Relaxed structures: Au8Al3 with Pt on 4 of 32 Au sites

The cell and atoms relaxed within their starting symmetry. The learned potential PET-MAD chose the sites of any additives.

The crystal (Al12Au28Pt4), relaxed in r2SCAN:
{"group": "C2/c", "cell": {"a": 13.389, "b": 7.618, "c": 15.045, "beta": 108.47}, "sites": [["Al", "4c", 0.25, 0.25, 0], ["Al", "4e", 0, 0.0724, 0.75], ["Al", "8f", 0.0857, 0.2738, 0.527], ["Al", "8f", 0.1588, 0.4087, 0.2381], ["Au", "8f", 0.0017, 0.3842, 0.844], ["Au", "8f", 0.0222, 0.2398, 0.3463], ["Au", "8f", 0.0759, 0.0723, 0.9535], ["Au", "8f", 0.1397, 0.018, 0.6561], ["Au", "8f", 0.1903, 0.2605, 0.8143], ["Au", "8f", 0.2209, 0.4223, 0.4509], ["Au", "8f", 0.2227, 0.1246, 0.3391], ["Pt", "8f", 0.1064, 0.3978, 0.0549]]}
